Relaxed structures from a DFT study of interstitial H in amorphous In-Ga-Zn oxide (In:Ga:Zn = 1:4:1)

They can include metastable forms and reference structures, such as a clean host or a free molecule. Learned potentials proposed many of the starting structures, and made any amorphous part.

A periodic cell (Ga48HIn12O102Zn12, charge +1), relaxed in HSE06:
175
Lattice="12.9088 0 0 0 12.9088 0 0 0 12.9088" pbc="T T T"
O 8.132 1.423 0.226
In 1.277 0.134 0.304
O 10.828 9.33 0.344
O 4.84 10.85 0.479
Ga 7.307 4.089 0.591
O 6.808 5.922 0.641
O 12.499 1.263 0.69
Ga 6.213 9.699 0.902
O 0.169 3.69 0.951
Zn 10.94 0.131 1.126
Ga 0.83 5.41 1.109
O 7.809 10.688 1.118
Ga 4.532 12.562 1.086
O 12.816 11.487 1.15
O 10.197 2.116 1.256
Ga 8.857 6.577 1.305
O 4.223 6.74 1.438
O 3.884 2.958 1.516
O 2.752 12.346 1.486
In 11.842 7.954 1.571
O 8.889 4.754 1.655
O 2.374 9.628 1.933
Ga 11.823 2.708 1.991
O 6.992 2.883 1.983
Ga 8.559 1.782 2.113
O 0.588 6.899 2.142
Ga 5.985 6.981 2.151
O 7.702 7.738 2.166
O 10.243 7.085 2.448
O 5.42 8.873 2.4
Ga 0.822 10.546 2.494
O 4.886 0.406 2.719
O 9.321 12.836 2.694
Ga 2.586 3.158 2.798
O 1.756 4.765 2.817
Ga 8.405 11.126 2.9
Zn 3.527 5.784 3.039
In 5.367 2.458 3.098
O 11.408 4.122 3.137
Ga 3.653 9 3.066
O 12.715 9.162 3.121
Ga 9.584 4.381 3.334
O 1.835 1.605 3.355
O 11.873 1.342 3.464
Zn 2.897 12.834 3.497
O 5.48 6.044 3.635
O 9.012 2.61 3.756
O 2.845 7.482 3.819
O 9.422 9.976 3.845
Ga 0.856 7.757 3.863
O 6.882 11.196 3.895
O 1.374 11.585 3.87
In 8.984 7.888 3.978
O 3.951 3.7 4.056
Zn 0.063 4.752 4.138
Ga 10.558 0.217 4.161
O 4.188 10.08 4.449
Zn 5.725 12.585 4.357
O 8.864 5.668 4.465
Zn 6.123 9.516 4.49
Ga 0.443 1.594 4.556
O 11.464 11.612 4.615
O 6.252 1.522 4.814
O 12.753 6.5 4.818
O 7.157 7.994 5.064
O 0.469 3.239 5.329
Ga 5.984 6.569 5.333
O 3.965 12.744 5.318
Ga 0.353 11.412 5.398
O 10.422 8.298 5.519
O 1.403 8.563 5.507
Ga 10.585 10.156 5.503
In 8.089 1.948 5.577
O 9.626 0.564 5.695
Ga 2.906 7.489 5.842
O 0.53 0.347 5.917
Ga 3.9 4.335 5.85
Ga 3.551 11.013 5.926
Ga 11.63 7.093 6.108
O 4.715 7.694 6.079
O 5.592 4.949 6.234
O 2.609 5.651 6.168
Ga 8.875 5.367 6.265
O 12.337 10.236 6.533
Zn 4.423 1.312 6.586
O 8.223 3.68 6.572
O 1.869 11.008 6.63
O 3.109 2.893 6.662
O 10.595 5.679 6.719
Ga 1.357 3.384 6.944
O 9.495 10.82 6.92
O 4.81 10.439 7.141
Ga 0.979 9.386 7.251
Ga 9.779 12.571 7.396
O 7.616 6.059 7.451
O 5.792 2.452 7.571
Ga 0.582 0.341 7.735
Ga 6.681 4.133 7.668
O 2.396 8.071 7.711
Zn 5.29 8.597 7.668
O 12.448 7.561 7.752
O 0.356 4.629 7.851
O 11.545 0.287 8.013
H 11.367 1.261 7.999
O 8.584 0.995 8.058
Zn 11.329 4.686 8.134
O 0.872 2.096 8.223
In 1.452 6.293 8.172
O 4.467 0.267 8.383
O 11.003 2.823 8.574
Ga 5.075 11.471 8.65
O 9.471 8.085 8.795
In 8.612 10.058 8.781
O 6.935 11.493 8.789
Ga 7.892 7.092 8.929
O 6.95 8.712 8.852
Ga 9.254 2.408 9.07
Ga 11.168 7.468 9.103
Ga 5.197 1.806 9.185
O 8.131 3.782 9.168
O 1.208 9.778 9.203
O 1.491 12.682 9.188
O 5.752 4.54 9.299
O 2.87 5.195 9.287
O 4.665 7.605 9.31
O 9.53 11.903 9.365
Ga 12.6 2.703 9.536
Ga 7.833 12.856 9.641
O 10.953 5.747 9.725
Ga 4.515 5.803 9.686
In 2.889 8.668 9.771
O 4.364 10.32 9.935
Zn 2.271 1.216 10.24
O 6.693 1.38 10.212
Ga 1.045 11.249 10.224
O 3.849 2.297 10.325
O 1.246 7.076 10.269
O 7.432 6.242 10.534
Zn 5.791 9.163 10.469
Ga 7.129 4.249 10.633
In 10.945 12.812 10.634
O 9.469 1.453 10.678
O 11.477 8.302 10.72
O 12.489 1.306 10.755
O 0.452 3.793 10.764
Zn 1.733 5.155 10.847
O 12.266 11.256 10.957
O 8.813 9.756 11.171
O 4.775 6.04 11.545
O 7.477 12.214 11.468
Ga 0.153 7.73 11.566
In 10.697 5.329 11.735
Ga 9.974 8.531 11.804
O 2.019 11.641 11.753
O 3.244 8.398 11.882
Ga 6.759 0.936 12.032
O 11.114 3.364 11.986
O 8.553 4.064 11.997
Ga 6.433 6.787 11.975
O 6.084 3.492 12.099
O 1.942 1.833 12.16
Ga 0.029 2.65 12.235
Ga 9.531 2.459 12.297
O 6.299 8.596 12.281
In 4.063 2.656 12.379
Ga 8.643 11.161 12.378
O 9.456 6.892 12.467
O 0.597 9.184 12.591
Ga 12.133 10.491 12.627
O 10.296 11.994 12.571
O 5.075 0.811 12.704
O 2.166 5.516 12.713
O 12.33 6.405 12.711
Ga 3.511 6.761 12.698
In 2.831 10.123 12.891

A periodic cell (Ga48HIn12O102Zn12, charge -1), relaxed in r2SCAN:
175
Lattice="12.9088 0 0 0 12.9088 0 0 0 12.9088" pbc="T T T"
In 2.774 10.036 0.032
O 8.041 1.266 0.211
O 10.738 9.362 0.339
In 1.301 0.234 0.532
O 6.802 6.059 0.507
Ga 7.219 4.202 0.567
O 4.744 10.869 0.566
O 12.42 1.26 0.759
Ga 6.17 9.754 0.92
O 0.141 3.644 0.999
Zn 10.828 0.18 1.13
Ga 0.82 5.379 1.076
Ga 4.56 12.622 1.146
Ga 8.97 6.609 1.211
O 7.759 10.728 1.176
O 10.067 2.116 1.287
In 11.991 7.905 1.342
O 12.775 11.546 1.271
O 4.235 6.696 1.413
O 3.799 2.857 1.616
O 8.799 4.812 1.652
O 2.847 12.633 1.766
O 6.92 2.959 1.915
Ga 11.735 2.719 2.004
O 0.835 6.97 2.026
O 2.365 9.707 2.025
Ga 8.393 1.743 2.086
Ga 6.045 6.974 2.077
O 7.777 7.744 2.104
O 10.358 7.104 2.353
O 5.447 8.841 2.391
O 5.529 0.415 2.523
Ga 0.721 10.512 2.572
O 9.233 12.848 2.711
Ga 2.503 3.147 2.894
O 1.682 4.753 2.879
Ga 8.351 11.143 2.941
Zn 3.59 5.701 3.01
In 5.35 2.469 3.098
Ga 3.679 8.965 3.052
O 12.66 9.075 3.092
O 11.295 4.114 3.167
Ga 9.454 4.333 3.319
O 11.789 1.402 3.504
O 1.732 1.631 3.513
O 5.597 5.987 3.559
Zn 2.718 12.844 3.683
O 8.812 2.581 3.76
O 2.981 7.4 3.788
Ga 0.89 7.681 3.754
O 9.438 9.972 3.778
In 9.041 7.855 3.875
O 1.257 11.59 3.92
O 3.929 3.764 4.086
O 6.918 11.163 4.075
Ga 10.459 0.29 4.164
Zn 12.879 4.707 4.177
Zn 5.69 12.557 4.302
O 4.22 10.059 4.427
O 8.824 5.663 4.457
Zn 6.132 9.458 4.539
O 11.389 11.699 4.609
Ga 0.3 1.609 4.689
O 12.722 6.505 4.74
O 6.059 1.541 4.95
O 7.23 7.97 5.034
O 3.923 12.714 5.24
Ga 6.063 6.534 5.266
O 0.391 3.265 5.428
O 1.508 8.477 5.358
Ga 10.544 10.164 5.383
O 10.316 8.29 5.527
Ga 0.261 11.51 5.464
O 9.6 0.67 5.725
In 7.957 1.938 5.677
Ga 3.028 7.496 5.774
Ga 3.902 4.353 5.906
Ga 3.535 10.965 5.889
Ga 11.607 7.13 6.033
O 4.825 7.752 5.997
O 0.4 0.377 6.05
O 5.623 4.958 6.227
O 12.309 10.047 6.237
Ga 8.918 5.381 6.264
O 2.697 5.735 6.26
Zn 4.504 1.369 6.5
O 8.264 3.699 6.597
O 1.857 10.902 6.562
O 3.103 2.896 6.69
O 10.654 5.676 6.66
O 9.567 10.948 6.847
Ga 1.317 3.273 7.05
Ga 0.928 9.264 6.95
O 4.779 10.426 7.148
Ga 9.905 12.715 7.417
O 7.662 6.07 7.468
O 5.85 2.493 7.581
O 12.483 7.647 7.65
Zn 5.454 8.594 7.621
Ga 6.729 4.179 7.708
O 2.331 8.256 7.748
O 0.416 4.669 7.835
Ga 0.339 0.107 7.987
O 8.518 0.983 8.07
Zn 11.415 4.777 8.135
H 0.083 11.438 8.089
In 1.531 6.345 8.177
O 4.515 0.325 8.264
O 0.812 1.992 8.303
O 11.376 0.386 8.369
In 8.689 10.062 8.547
Ga 5.054 11.536 8.592
O 10.903 3.056 8.723
O 9.54 8.118 8.729
O 7.019 8.764 8.819
Ga 7.949 7.133 8.934
O 6.901 11.44 8.86
O 4.637 7.479 9.016
Ga 9.241 2.412 9.068
Ga 11.261 7.539 9.082
Ga 5.183 1.846 9.179
O 8.046 3.743 9.203
O 5.713 4.541 9.299
O 2.795 5.16 9.376
O 1.69 12.743 9.378
Ga 12.474 2.611 9.535
O 9.425 11.799 9.455
Ga 7.841 12.849 9.643
Ga 4.453 5.777 9.655
O 10.915 5.852 9.681
In 3.254 8.81 9.735
O 1.386 9.665 10.024
O 4.579 10.426 10.016
O 0.941 6.938 10.184
O 6.623 1.276 10.25
Zn 2.248 1.371 10.289
O 3.851 2.38 10.315
O 7.43 6.293 10.51
Ga 1.158 11.422 10.466
In 10.97 12.801 10.48
O 11.522 8.506 10.635
Zn 6.438 9.992 10.602
O 9.378 1.381 10.671
Ga 7.058 4.292 10.661
O 0.255 3.826 10.771
O 12.478 1.305 10.851
Zn 1.542 5.197 10.883
Ga 0.457 8.398 11.121
O 12.325 11.335 11.072
O 8.693 9.687 11.232
O 4.763 6.2 11.46
O 7.292 11.979 11.506
In 10.978 5.318 11.672
Ga 10.01 8.534 11.749
Ga 6.396 6.99 11.857
O 3.021 8.294 11.88
Ga 6.64 0.771 12.049
O 8.413 3.986 12.007
O 11.008 3.317 12.062
O 5.916 3.643 12.128
O 2.077 11.743 12.056
O 1.903 1.914 12.233
O 6.247 8.782 12.236
Ga 9.41 2.419 12.287
Ga 12.861 2.637 12.258
In 3.982 2.743 12.415
O 9.576 6.852 12.366
Ga 8.647 11.119 12.437
O 4.928 0.809 12.634
O 10.274 11.978 12.585
O 2.248 5.298 12.716
Ga 3.47 6.673 12.69
Ga 12.001 10.625 12.742
O 12.393 6.266 12.845
O 0.471 9.23 12.762

A periodic cell (Ga48HIn12O102Zn12, charge -1), relaxed in HSE06:
175
Lattice="12.9088 0 0 0 12.9088 0 0 0 12.9088" pbc="T T T"
In 2.78 10.04 0.021
O 8.056 1.291 0.208
O 10.759 9.353 0.342
In 1.31 0.227 0.525
O 6.796 6.051 0.52
Ga 7.23 4.198 0.563
O 4.743 10.869 0.569
O 12.445 1.26 0.765
Ga 6.168 9.757 0.919
O 0.147 3.642 0.99
Zn 10.849 0.183 1.109
Ga 0.799 5.382 1.061
Ga 8.953 6.619 1.227
O 7.76 10.723 1.184
Ga 4.559 12.618 1.152
O 10.092 2.114 1.267
O 12.792 11.541 1.257
O 4.227 6.727 1.392
In 11.974 7.895 1.354
O 3.822 2.871 1.608
O 8.81 4.819 1.649
O 2.846 12.644 1.76
O 6.939 2.96 1.919
Ga 11.751 2.715 1.999
O 2.373 9.718 2.006
Ga 8.423 1.758 2.071
O 0.783 6.938 2.053
Ga 6.026 6.976 2.078
O 7.757 7.731 2.125
O 10.334 7.124 2.363
O 5.441 8.849 2.388
O 5.499 0.421 2.535
Ga 0.732 10.513 2.559
O 9.233 12.857 2.719
Ga 2.533 3.143 2.896
O 1.712 4.745 2.868
Ga 8.355 11.149 2.945
Zn 3.553 5.729 2.974
Ga 3.673 8.976 3.046
In 5.367 2.467 3.09
O 12.672 9.079 3.074
O 11.316 4.115 3.152
Ga 9.485 4.357 3.308
O 11.792 1.404 3.506
O 1.738 1.641 3.516
O 5.552 5.997 3.553
O 8.849 2.602 3.735
Zn 2.709 12.847 3.684
O 2.955 7.423 3.773
Ga 0.862 7.682 3.763
O 9.424 9.971 3.792
In 9.029 7.858 3.89
O 1.25 11.586 3.912
O 3.949 3.719 4.094
O 6.92 11.17 4.069
Ga 10.468 0.289 4.162
Zn 12.896 4.715 4.174
Zn 5.706 12.575 4.311
O 4.215 10.056 4.425
O 8.85 5.659 4.467
Zn 6.135 9.463 4.512
O 11.381 11.697 4.617
Ga 0.305 1.615 4.685
O 12.697 6.507 4.748
O 6.097 1.552 4.938
O 7.209 7.955 5.024
O 3.933 12.716 5.242
Ga 6.03 6.534 5.255
O 0.389 3.266 5.423
O 1.493 8.452 5.368
Ga 10.542 10.162 5.388
O 10.315 8.29 5.525
Ga 0.262 11.508 5.459
In 7.991 1.969 5.61
O 9.601 0.681 5.719
Ga 3.017 7.482 5.756
Ga 3.899 4.343 5.897
Ga 3.546 10.968 5.886
O 0.395 0.374 6.036
O 4.805 7.746 5.997
Ga 11.588 7.12 6.05
O 5.615 4.961 6.221
O 2.699 5.728 6.245
O 12.312 10.05 6.236
Ga 8.909 5.371 6.274
Zn 4.489 1.37 6.517
O 1.864 10.89 6.537
O 8.239 3.692 6.591
O 3.084 2.902 6.687
O 10.634 5.677 6.694
Ga 0.929 9.266 6.942
O 9.566 10.952 6.853
Ga 1.302 3.282 7.048
O 4.783 10.429 7.146
Ga 9.902 12.72 7.406
O 7.666 6.058 7.482
O 5.807 2.505 7.601
Zn 5.444 8.592 7.618
Ga 6.711 4.171 7.71
O 12.459 7.645 7.657
O 0.419 4.689 7.822
O 2.309 8.257 7.76
Ga 0.335 0.115 7.977
O 8.532 0.957 8.096
H 0.111 11.439 8.063
Zn 11.421 4.774 8.162
In 1.527 6.355 8.181
O 4.526 0.309 8.274
O 0.778 1.995 8.281
O 11.372 0.361 8.373
In 8.694 10.056 8.538
Ga 5.07 11.525 8.591
O 10.895 3.049 8.735
O 9.534 8.117 8.741
O 7.028 8.761 8.807
Ga 7.946 7.13 8.935
O 6.911 11.421 8.869
O 4.625 7.502 9.024
Ga 9.237 2.395 9.079
Ga 11.253 7.532 9.092
Ga 5.191 1.82 9.192
O 8.028 3.712 9.206
O 5.726 4.581 9.299
O 2.797 5.198 9.38
O 1.668 12.768 9.39
Ga 12.457 2.576 9.542
O 9.425 11.765 9.482
Ga 4.456 5.799 9.656
O 10.922 5.852 9.712
In 3.248 8.829 9.728
Ga 7.852 12.824 9.65
O 1.388 9.679 10.018
O 4.585 10.421 10.007
O 0.914 6.946 10.18
O 6.632 1.249 10.252
Zn 2.247 1.384 10.311
O 3.873 2.363 10.336
O 7.436 6.301 10.52
Ga 1.152 11.432 10.463
In 10.966 12.778 10.476
O 11.511 8.51 10.636
Zn 6.439 9.963 10.594
O 9.395 1.375 10.681
Ga 7.062 4.302 10.657
O 0.32 3.759 10.751
O 12.453 1.287 10.866
Zn 1.519 5.204 10.872
Ga 0.448 8.417 11.1
O 12.325 11.327 11.073
O 8.688 9.673 11.263
O 4.765 6.211 11.461
O 7.312 11.98 11.519
In 10.923 5.333 11.7
Ga 10.014 8.537 11.761
Ga 6.399 6.983 11.871
O 3.036 8.319 11.864
O 11.024 3.336 12.043
O 8.426 3.994 12.004
Ga 6.668 0.762 12.051
O 5.931 3.647 12.124
O 2.072 11.735 12.054
O 6.249 8.774 12.247
O 1.923 1.898 12.25
Ga 9.43 2.429 12.274
Ga 12.873 2.632 12.255
In 4.017 2.709 12.422
O 9.557 6.867 12.385
Ga 8.654 11.11 12.446
O 10.279 11.964 12.593
O 4.964 0.8 12.651
O 2.216 5.356 12.706
Ga 3.464 6.695 12.672
O 0.479 9.218 12.75
Ga 12.021 10.611 12.74
O 12.345 6.257 12.866

A periodic cell (Ga48HIn12O102Zn12, charge -1), relaxed in r2SCAN:
175
Lattice="12.9088 0 0 0 12.9088 0 0 0 12.9088" pbc="T T T"
In 2.926 10.156 0.053
O 8.113 1.315 0.188
In 1.269 0.106 0.29
O 10.621 9.387 0.354
Ga 7.282 4.091 0.569
O 6.814 5.94 0.612
O 4.886 10.881 0.623
O 12.515 1.273 0.696
O 0.132 3.69 0.946
Zn 10.994 0.115 1.038
Ga 6.233 9.679 1.032
Ga 0.787 5.406 1.123
Ga 4.535 12.612 1.149
O 7.788 10.747 1.176
O 12.727 11.503 1.181
O 10.172 2.058 1.255
Ga 8.817 6.572 1.281
O 4.237 6.595 1.482
In 11.825 8.002 1.51
O 3.877 2.949 1.562
O 2.758 12.43 1.566
O 8.847 4.743 1.655
O 6.963 2.843 1.936
Ga 11.794 2.721 1.981
O 2.335 9.658 1.986
Ga 8.52 1.742 2.101
O 0.576 6.914 2.13
O 7.66 7.768 2.147
Ga 5.961 6.952 2.172
O 10.221 7.09 2.406
O 5.366 8.84 2.486
Ga 0.748 10.556 2.508
O 9.221 12.873 2.735
O 4.951 0.443 2.77
Ga 2.562 3.169 2.824
O 1.7 4.76 2.853
Ga 8.359 11.167 2.944
O 11.363 4.147 3.128
Zn 3.541 5.742 3.118
Ga 3.599 9.03 3.14
O 12.651 9.163 3.135
In 5.375 2.5 3.156
Ga 9.533 4.358 3.338
O 11.891 1.421 3.452
O 1.846 1.633 3.46
Zn 2.876 12.854 3.539
O 5.536 6.03 3.693
O 8.959 2.591 3.763
O 2.863 7.454 3.831
Ga 0.842 7.75 3.829
O 9.41 9.952 3.758
In 8.941 7.86 3.946
O 1.347 11.623 3.851
O 6.859 11.181 3.992
Ga 10.546 0.317 4.106
O 3.933 3.775 4.087
Zn 0.018 4.755 4.158
O 11.43 11.674 4.418
Zn 5.696 12.583 4.418
O 8.8 5.662 4.451
O 4.139 10.129 4.511
Ga 0.414 1.644 4.622
Zn 6.05 9.503 4.569
O 12.731 6.52 4.807
O 6.225 1.531 4.907
O 7.159 8.03 5.111
Ga 10.57 10.162 5.304
Ga 0.267 11.502 5.328
O 3.922 12.772 5.348
O 0.445 3.29 5.39
Ga 5.986 6.602 5.396
O 1.431 8.617 5.415
O 10.316 8.278 5.513
O 9.792 0.693 5.72
In 8.104 1.9 5.669
Ga 3.865 4.392 5.904
Ga 2.9 7.56 5.891
O 0.401 0.382 5.964
Ga 3.463 11.056 5.995
Ga 11.553 7.079 6.069
O 4.719 7.776 6.1
O 2.612 5.733 6.23
O 12.252 10.153 6.208
O 5.562 4.99 6.297
Ga 8.862 5.361 6.26
Zn 4.439 1.358 6.585
O 8.179 3.695 6.571
O 10.609 5.588 6.636
O 1.748 11.061 6.626
O 3.102 2.923 6.686
O 9.535 10.945 6.726
Ga 1.339 3.372 7.022
Ga 0.843 9.373 7.094
O 4.682 10.449 7.241
Ga 10.009 12.643 7.381
O 7.628 6.081 7.461
O 5.801 2.465 7.604
Ga 6.668 4.152 7.702
O 12.385 7.525 7.696
O 2.271 8.234 7.736
Ga 0.536 0.237 7.833
Zn 5.247 8.624 7.771
O 0.383 4.66 7.905
O 8.679 0.985 8.025
Zn 11.36 4.756 8.161
In 1.453 6.386 8.241
O 11.665 12.793 8.242
O 0.896 2.03 8.254
O 4.473 0.276 8.351
In 8.6 10.086 8.401
H 12.282 10.549 8.522
O 10.995 2.931 8.632
O 7.017 11.58 8.602
O 9.484 8.146 8.718
Ga 5.159 11.521 8.671
O 6.968 8.762 8.819
O 0.15 10.023 8.762
Ga 7.904 7.142 8.93
Ga 9.298 2.412 9.063
Ga 11.18 7.539 9.116
Ga 5.198 1.782 9.203
O 8.084 3.734 9.182
O 1.56 12.551 9.244
O 5.722 4.603 9.309
O 2.819 5.179 9.327
O 4.514 7.625 9.259
O 9.523 11.754 9.372
Ga 12.585 2.66 9.514
Ga 7.944 12.836 9.62
O 10.845 5.817 9.711
Ga 4.448 5.857 9.692
In 3.072 9.019 9.921
O 4.827 10.441 10.127
O 6.704 1.304 10.204
Ga 1.25 10.944 10.185
Zn 2.276 1.092 10.287
O 3.837 2.237 10.333
O 1.045 7.02 10.288
In 11.115 12.704 10.418
O 7.424 6.293 10.535
O 9.479 1.33 10.619
Ga 7.093 4.281 10.634
Zn 6.491 9.7 10.697
O 12.537 1.294 10.773
O 0.368 3.811 10.763
O 11.384 8.353 10.764
Zn 1.65 5.168 10.867
O 12.463 11.243 11.051
O 8.565 9.685 11.261
O 7.413 12.077 11.435
O 4.747 6.065 11.551
Ga 0.063 7.71 11.614
In 10.663 5.27 11.711
Ga 9.847 8.514 11.811
O 2.112 11.664 11.842
Ga 6.72 0.819 12.006
O 11.065 3.293 11.988
O 8.528 4.002 11.979
Ga 6.38 6.858 11.955
O 6.035 3.528 12.093
O 3.174 8.359 12.05
O 1.947 1.86 12.181
Ga 9.497 2.353 12.244
Ga 0.021 2.638 12.22
In 4.024 2.677 12.389
O 9.409 6.847 12.445
O 6.276 8.629 12.4
Ga 8.661 11.16 12.429
O 10.32 11.971 12.498
Ga 12.016 10.493 12.648
O 5.051 0.813 12.713
O 2.147 5.45 12.74
O 12.262 6.34 12.737
Ga 3.484 6.711 12.759
O 0.351 9.052 12.831

A periodic cell (Ga48HIn12O102Zn12, charge -1), relaxed in HSE06:
175
Lattice="12.9088 0 0 0 12.9088 0 0 0 12.9088" pbc="T T T"
In 2.974 10.183 0.044
O 8.127 1.343 0.19
In 1.288 0.097 0.271
O 10.627 9.387 0.354
Ga 7.294 4.092 0.56
O 6.81 5.933 0.618
O 4.911 10.894 0.631
O 12.556 1.27 0.702
O 0.149 3.681 0.945
Zn 11.035 0.118 1.003
Ga 6.246 9.677 1.038
Ga 0.774 5.403 1.117
O 10.202 2.033 1.247
O 7.8 10.74 1.191
O 12.751 11.495 1.156
Ga 4.546 12.617 1.164
Ga 8.81 6.581 1.287
O 4.235 6.621 1.462
In 11.818 8 1.515
O 2.767 12.434 1.545
O 3.888 2.945 1.551
O 8.861 4.755 1.644
O 6.985 2.853 1.936
Ga 11.808 2.717 1.981
O 2.361 9.679 1.96
Ga 8.545 1.754 2.094
O 0.526 6.876 2.156
Ga 5.95 6.953 2.169
O 7.649 7.758 2.157
O 10.204 7.115 2.409
O 5.364 8.845 2.484
Ga 0.771 10.557 2.485
O 4.913 0.449 2.791
Ga 2.587 3.162 2.828
O 1.727 4.752 2.842
O 9.197 12.89 2.77
Ga 8.356 11.18 2.96
In 5.394 2.496 3.138
O 11.387 4.155 3.108
Zn 3.517 5.767 3.089
Ga 3.596 9.035 3.136
O 12.675 9.165 3.107
Ga 9.566 4.392 3.319
O 11.895 1.424 3.458
O 1.849 1.642 3.472
Zn 2.878 12.863 3.535
O 9.006 2.626 3.733
O 5.501 6.034 3.681
O 2.841 7.472 3.811
Ga 0.823 7.747 3.833
O 9.395 9.96 3.78
O 1.345 11.628 3.834
In 8.935 7.867 3.955
O 6.851 11.192 3.991
Ga 10.551 0.319 4.107
O 3.956 3.733 4.085
Zn 0.033 4.767 4.154
O 11.424 11.68 4.429
Zn 5.712 12.614 4.435
O 8.824 5.663 4.455
Zn 6.054 9.507 4.544
O 4.138 10.125 4.509
Ga 0.417 1.645 4.627
O 6.308 1.542 4.829
O 12.712 6.524 4.817
O 7.14 8.012 5.093
Ga 10.569 10.165 5.313
Ga 0.276 11.499 5.316
O 0.434 3.291 5.388
Ga 5.956 6.599 5.379
O 1.422 8.599 5.412
O 3.941 12.774 5.375
O 10.315 8.282 5.509
In 8.146 1.95 5.588
O 9.79 0.712 5.718
Ga 3.865 4.376 5.887
Ga 2.884 7.54 5.887
O 0.407 0.375 5.964
Ga 3.481 11.051 5.993
Ga 11.537 7.075 6.083
O 4.7 7.766 6.096
O 2.615 5.714 6.194
O 12.26 10.154 6.194
O 5.558 4.985 6.283
Ga 8.851 5.357 6.264
O 8.161 3.69 6.569
O 1.763 11.044 6.593
Zn 4.34 1.343 6.657
O 3.069 2.931 6.685
O 10.589 5.595 6.659
O 9.54 10.949 6.74
Ga 1.313 3.394 7.022
Ga 0.855 9.378 7.078
O 4.685 10.45 7.25
Ga 10 12.654 7.37
O 7.628 6.072 7.469
O 5.75 2.467 7.611
Ga 6.645 4.139 7.697
O 12.356 7.524 7.709
O 2.256 8.214 7.718
Ga 0.504 0.26 7.835
Zn 5.241 8.618 7.762
O 0.377 4.693 7.892
O 8.694 0.955 8.06
O 0.851 2.048 8.242
Zn 11.358 4.762 8.177
O 11.644 12.8 8.243
In 1.435 6.403 8.263
O 4.471 0.261 8.396
In 8.606 10.082 8.402
H 12.287 10.548 8.487
O 7.027 11.564 8.618
O 10.975 2.945 8.661
O 9.472 8.148 8.726
O 0.159 10.04 8.736
Ga 5.174 11.509 8.68
O 6.971 8.761 8.811
Ga 7.895 7.14 8.928
Ga 9.286 2.397 9.077
Ga 11.161 7.532 9.126
Ga 5.221 1.765 9.222
O 8.051 3.699 9.182
O 1.541 12.569 9.233
O 5.723 4.636 9.301
O 2.811 5.209 9.333
O 4.497 7.642 9.257
O 9.525 11.718 9.406
Ga 12.554 2.632 9.534
Ga 7.961 12.811 9.634
O 10.83 5.816 9.733
Ga 4.441 5.875 9.691
In 3.088 9.048 9.926
O 4.84 10.444 10.14
O 6.718 1.277 10.213
Ga 1.245 10.949 10.162
Zn 2.3 1.085 10.287
O 0.995 6.995 10.29
O 3.866 2.225 10.352
In 11.11 12.677 10.419
O 7.419 6.298 10.541
O 9.492 1.326 10.632
Ga 7.088 4.295 10.627
Zn 6.497 9.679 10.699
O 12.506 1.275 10.79
O 0.392 3.766 10.758
O 11.368 8.348 10.768
Zn 1.631 5.163 10.866
O 12.464 11.223 11.042
O 8.555 9.671 11.294
O 4.739 6.09 11.546
O 7.441 12.077 11.457
Ga 0.032 7.686 11.621
In 10.638 5.27 11.722
Ga 9.845 8.51 11.824
O 2.11 11.649 11.832
Ga 6.751 0.809 12.014
O 11.075 3.307 12.002
O 8.536 4.005 11.971
Ga 6.376 6.851 11.967
O 3.176 8.39 12.044
O 6.04 3.549 12.086
O 1.965 1.839 12.173
Ga 9.513 2.359 12.237
Ga 0.031 2.629 12.226
In 4.052 2.652 12.394
O 6.273 8.621 12.414
Ga 8.676 11.145 12.445
O 9.401 6.849 12.455
O 10.329 11.961 12.5
Ga 12.034 10.471 12.642
O 5.093 0.815 12.742
O 2.122 5.503 12.734
O 12.233 6.325 12.744
Ga 3.474 6.74 12.745
O 0.327 9.012 12.842
